Relaxed structures: Pm-3m SrTl(100) on Cmcm BaZnOS(010)

3 cells of SrTl(100) on 2 of BaZnOS(010), with [010] along [100]; the film is strained by +0.7% and −2.5% in the plane and +1.0% along its normal. The learned potential PET-MAD placed the film on the substrate, for up to three pairs of terminations. DFT then relaxed up to 6 Å on each side of the interface, with the rest of the substrate held and the rest of the film rigid, and the same atoms of each slab alone.

The interface (12 Ba, 12 O, 12 S, 9 Sr, 9 Tl and 12 Zn atoms), relaxed in r2SCAN+rVV10:
66
Lattice="3.932 0 0 0 12.1887 0 0 0 44.8" pbc="T T F"
S 1.965 1.525 7.175
S 1.965 7.619 7.175
Zn 3.93 1.521 8.342
Ba 1.967 4.568 8.342
Zn 3.93 7.616 8.342
Ba 1.967 10.662 8.342
O 3.928 3.073 9.636
O 3.929 6.058 9.626
O 3.928 9.168 9.636
O 3.929 12.152 9.626
Zn 0 4.57 10.925
Zn 0 10.664 10.925
Ba 1.97 1.526 10.98
Ba 1.97 7.62 10.98
S 1.966 4.571 12.12
S 1.966 10.665 12.12
S 0 1.524 13.572
S 0 7.618 13.572
Ba 0 4.571 14.684
Ba 0 10.665 14.684
Zn 1.966 1.524 14.792
Zn 1.966 7.618 14.792
O 1.966 0 16.055
O 1.966 3.047 16.055
O 1.966 6.094 16.055
O 1.966 9.142 16.055
Zn 1.966 4.571 17.319
Zn 1.966 10.665 17.319
Ba 0 1.524 17.427
Ba 0 7.618 17.427
S 0 4.571 18.539
S 0 10.665 18.539
S 1.966 1.526 19.983
S 1.966 7.618 20.014
Ba 1.966 4.571 21.108
Ba 1.966 10.668 21.105
Zn 0 1.527 21.195
Zn 0 7.618 21.238
O 0 0.002 22.459
O 0 3.048 22.465
O 0 6.091 22.507
O 0 9.146 22.503
Ba 1.966 1.525 23.787
Zn 0 4.558 23.761
Ba 1.966 7.621 23.835
Zn 0 10.681 23.753
S 1.966 4.523 25.009
S 1.966 10.716 24.996
Sr 0.003 11.553 27.342
Sr 0.001 3.632 27.353
Sr 0.003 7.585 27.875
Tl 1.968 1.495 29.144
Tl 1.968 9.727 29.546
Tl 1.968 5.453 29.56
Sr 0.002 3.444 31.5
Sr 0.001 11.733 31.496
Sr 0.001 7.592 31.606
Tl 1.967 1.495 33.626
Tl 1.967 5.558 33.626
Tl 1.967 9.621 33.626
Sr 0.003 3.527 35.593
Sr 0.003 7.59 35.593
Sr 0.003 11.653 35.593
Tl 1.972 1.491 37.582
Tl 1.972 5.554 37.582
Tl 1.972 9.617 37.582

The strained slab of Pm-3m SrTl(100) alone (9 Sr and 9 Tl atoms), relaxed in r2SCAN+rVV10:
18
Lattice="3.932 0 0 0 12.1887 0 0 0 24" pbc="T T F"
Sr 0 3.534 6.985
Sr 0 7.598 6.986
Sr 0 11.661 6.985
Tl 1.965 1.503 8.79
Tl 1.965 5.565 8.789
Tl 1.965 9.63 8.789
Sr 3.93 3.534 10.972
Sr 3.93 7.597 10.972
Sr 3.931 11.66 10.972
Tl 1.963 1.503 13.087
Tl 1.963 5.566 13.087
Tl 1.963 9.629 13.087
Sr 3.931 3.535 15.054
Sr 3.931 7.598 15.054
Sr 3.931 11.66 15.054
Tl 1.968 1.499 17.043
Tl 1.968 5.562 17.043
Tl 1.968 9.625 17.043

The interface (12 Ba, 12 O, 12 S, 9 Sr, 9 Tl and 12 Zn atoms), relaxed in r2SCAN+rVV10:
66
Lattice="3.932 0 0 0 12.1887 0 0 0 43.2" pbc="T T F"
S 1.965 1.525 6.609
S 1.965 7.619 6.609
Zn 3.93 1.521 7.777
Ba 1.967 4.568 7.777
Zn 3.93 7.616 7.777
Ba 1.967 10.662 7.777
O 3.928 3.073 9.071
O 3.929 6.058 9.06
O 3.928 9.168 9.071
O 3.929 12.152 9.06
Ba 1.97 1.526 10.415
Zn 0 4.57 10.359
Ba 1.97 7.62 10.415
Zn 0 10.664 10.359
S 1.966 4.571 11.554
S 1.966 10.665 11.554
S 0 1.524 13.006
S 0 7.618 13.006
Ba 0 4.571 14.118
Ba 0 10.665 14.118
Zn 1.966 1.524 14.226
Zn 1.966 7.618 14.226
O 1.966 0 15.49
O 1.966 3.047 15.49
O 1.966 6.094 15.49
O 1.966 9.142 15.49
Zn 1.966 4.571 16.753
Zn 1.966 10.665 16.753
Ba 0 1.524 16.861
Ba 0 7.618 16.861
S 0 4.571 17.973
S 0 10.665 17.973
S 1.965 1.538 19.423
S 1.965 7.61 19.422
Ba 1.965 10.668 20.524
Zn 3.931 1.542 20.636
Ba 1.965 4.574 20.553
Zn 3.931 7.607 20.636
O 3.932 0.024 21.892
O 3.93 3.042 21.93
O 3.931 6.105 21.925
O 3.932 9.124 21.893
Zn 3.931 10.669 23.123
Zn 3.931 4.575 23.206
Ba 1.964 1.531 23.261
Ba 1.964 7.618 23.26
S 1.966 10.669 24.316
S 1.964 4.579 24.397
Tl 3.923 1.773 26.432
Tl 3.922 7.458 26.442
Tl 3.922 10.715 26.729
Sr 1.956 4.623 27.37
Sr 1.954 0.619 28.872
Sr 1.954 8.639 28.868
Tl 3.92 3.019 30.14
Tl 3.92 6.236 30.128
Tl 3.919 10.727 30.73
Sr 1.954 0.572 32.612
Sr 1.954 4.635 32.612
Sr 1.954 8.698 32.612
Tl 3.922 2.605 34.759
Tl 3.922 6.668 34.759
Tl 3.922 10.73 34.759
Sr 1.956 0.569 36.621
Sr 1.956 4.632 36.621
Sr 1.956 8.695 36.621

The strained slab of Pm-3m SrTl(100) alone (9 Sr and 9 Tl atoms), relaxed in r2SCAN+rVV10:
18
Lattice="3.932 0 0 0 12.1887 0 0 0 24" pbc="T T F"
Tl 3.92 2.015 6.916
Tl 3.919 7.257 6.929
Tl 3.918 10.731 7.213
Sr 1.952 4.641 8.549
Sr 1.952 0.588 9.227
Sr 1.951 8.697 9.233
Tl 3.917 2.826 10.857
Tl 3.917 6.457 10.858
Tl 3.916 10.741 11.104
Sr 1.948 0.583 13.115
Sr 1.948 4.645 13.115
Sr 1.948 8.708 13.115
Tl 3.916 2.615 15.262
Tl 3.916 6.678 15.262
Tl 3.916 10.741 15.262
Sr 1.95 0.58 17.123
Sr 1.95 4.643 17.123
Sr 1.95 8.706 17.123
